Relaxed structures from a DFT study of the Al vacancy on Ca-terminated C15 Al2Ca(111)

They can include metastable forms and reference structures, such as a clean host or a free molecule. Learned potentials proposed many of the starting structures, and made any amorphous part.

A slab (Al35Ca24), relaxed in r2SCAN with the first 24 atoms held:
59
Lattice="5.6448 -9.7771 0 5.6448 9.7771 0 0 0 25" pbc="T T F"
Ca 5.645 -3.259 6.5
Ca 2.822 1.629 6.5
Ca 8.467 1.629 6.5
Ca 5.645 6.518 6.5
Al 5.645 -6.518 7.076
Al 2.822 -1.629 7.076
Al 8.467 -1.63 7.076
Al 5.645 3.259 7.076
Ca 2.822 -4.888 7.652
Ca 0 0 7.652
Ca 5.645 0 7.652
Ca 2.822 4.888 7.652
Al 4.234 -7.333 9.381
Al 5.645 -4.888 9.381
Al 1.411 -2.444 9.381
Al 4.234 -2.444 9.381
Al 7.056 -2.444 9.381
Al 2.822 0 9.381
Al 8.467 0 9.381
Al 1.411 2.444 9.381
Al 4.234 2.444 9.381
Al 7.056 2.444 9.381
Al 5.645 4.888 9.381
Al 4.234 7.333 9.381
Ca 2.822 -4.885 11.08
Ca 0.003 -0.002 11.079
Ca 5.641 -0.002 11.079
Ca 2.822 4.889 11.089
Al 5.651 -3.262 11.735
Al 2.823 1.636 11.735
Al 5.639 6.515 11.735
Al 8.467 1.63 11.768
Ca 2.822 -1.629 12.23
Ca 5.629 -6.527 12.26
Ca 8.467 -1.611 12.26
Ca 5.661 3.25 12.26
Al 4.205 -4.097 13.996
Al 7.089 -4.092 14.001
Al 5.651 -1.593 13.996
Al 1.377 0.803 13.996
Al 4.269 0.802 13.996
Al 7.039 0.805 14.032
Al 9.895 0.806 14.031
Al 2.822 3.297 14.001
Al 8.467 3.279 14.032
Al 4.201 5.685 14.001
Al 7.084 5.68 13.996
Al 5.638 8.184 13.996
Ca 5.662 -6.508 15.62
Ca 2.822 -1.629 15.572
Ca 8.467 -1.648 15.62
Ca 5.628 3.269 15.62
Al 5.64 -3.256 16.216
Al 2.823 1.625 16.217
Al 5.647 6.521 16.217
Ca 2.821 -4.814 16.91
Ca 0.064 -0.036 16.911
Ca 5.582 -0.037 16.91
Ca 2.821 4.888 16.928

A slab (Al35Ca24), relaxed in r2SCAN with the first 24 atoms held:
59
Lattice="5.6448 -9.7771 0 5.6448 9.7771 0 0 0 25" pbc="T T F"
Ca 5.645 -3.259 6.5
Ca 2.822 1.629 6.5
Ca 8.467 1.629 6.5
Ca 5.645 6.518 6.5
Al 5.645 -6.518 7.076
Al 2.822 -1.629 7.076
Al 8.467 -1.63 7.076
Al 5.645 3.259 7.076
Ca 2.822 -4.888 7.652
Ca 0 0 7.652
Ca 5.645 0 7.652
Ca 2.822 4.888 7.652
Al 4.234 -7.333 9.381
Al 5.645 -4.888 9.381
Al 1.411 -2.444 9.381
Al 4.234 -2.444 9.381
Al 7.056 -2.444 9.381
Al 2.822 0 9.381
Al 8.467 0 9.381
Al 1.411 2.444 9.381
Al 4.234 2.444 9.381
Al 7.056 2.444 9.381
Al 5.645 4.888 9.381
Al 4.234 7.333 9.381
Ca 0.003 -0.002 11.081
Ca 5.65 0.003 11.101
Ca 2.824 4.888 11.082
Ca 8.467 4.882 11.101
Al 5.641 -3.257 11.739
Al 2.832 1.635 11.717
Al 5.645 6.507 11.717
Al 8.467 1.629 11.765
Ca 5.632 -6.522 12.238
Ca 2.816 -1.626 12.247
Ca 8.465 -1.617 12.239
Ca 5.67 3.244 12.265
Al 4.197 -4.079 13.991
Al 7.083 -4.089 13.97
Al 5.631 -1.595 13.992
Al 1.375 0.829 13.966
Al 4.268 0.795 13.983
Al 9.904 0.8 13.961
Al 2.834 3.302 13.958
Al 4.203 5.671 13.959
Al 7.09 5.683 13.983
Al 5.615 8.171 13.967
Al 7.067 0.788 14.107
Al 8.496 3.263 14.106
Ca 5.727 -6.504 15.597
Ca 8.497 -1.708 15.597
Ca 2.606 -1.505 15.67
Ca 5.667 3.246 15.67
Al 2.852 1.683 16.129
Al 5.614 6.464 16.13
Al 5.633 -3.253 16.179
Ca 2.848 -4.676 16.922
Ca 5.472 -0.129 16.924
Ca 8.769 1.456 16.917
Ca 2.831 4.884 16.889

A slab (Al35Ca24), relaxed in r2SCAN with the first 24 atoms held:
59
Lattice="5.6448 -9.7771 0 5.6448 9.7771 0 0 0 25" pbc="T T F"
Ca 5.645 -3.259 6.5
Ca 2.822 1.629 6.5
Ca 8.467 1.629 6.5
Ca 5.645 6.518 6.5
Al 5.645 -6.518 7.076
Al 2.822 -1.629 7.076
Al 8.467 -1.63 7.076
Al 5.645 3.259 7.076
Ca 2.822 -4.888 7.652
Ca 0 0 7.652
Ca 5.645 0 7.652
Ca 2.822 4.888 7.652
Al 4.234 -7.333 9.381
Al 5.645 -4.888 9.381
Al 1.411 -2.444 9.381
Al 4.234 -2.444 9.381
Al 7.056 -2.444 9.381
Al 2.822 0 9.381
Al 8.467 0 9.381
Al 1.411 2.444 9.381
Al 4.234 2.444 9.381
Al 7.056 2.444 9.381
Al 5.645 4.888 9.381
Al 4.234 7.333 9.381
Ca 5.651 -0.004 11.058
Ca 2.828 4.899 11.097
Ca 8.462 4.892 11.085
Ca 5.639 9.767 11.097
Al 5.651 -3.294 11.749
Al 2.794 1.646 11.704
Al 8.5 1.641 11.749
Al 5.644 6.518 11.762
Ca 5.638 -6.514 12.283
Ca 2.825 -1.646 12.257
Ca 8.457 -1.623 12.315
Ca 5.66 3.265 12.256
Al 4.258 0.801 13.822
Al 4.229 -4.094 14.037
Al 5.641 -1.615 13.965
Al 1.379 0.775 13.975
Al 7.041 0.81 13.965
Al 2.841 3.306 13.975
Al 8.482 3.273 14.036
Al 4.201 5.703 14.048
Al 5.629 8.176 14.048
Al 7.073 -4.073 14.084
Al 9.886 0.8 14.084
Al 7.091 5.683 14.057
Ca 5.683 -6.539 15.639
Ca 2.94 -1.598 15.688
Ca 5.675 3.141 15.686
Ca 8.328 -1.549 15.764
Al 5.525 0.069 16.122
Al 2.873 1.6 16.079
Al 5.63 6.527 16.256
Ca 0.196 -0.065 16.976
Ca 2.98 4.751 16.978
Ca 8.394 4.926 16.981
Ca 4.137 0.875 18.686
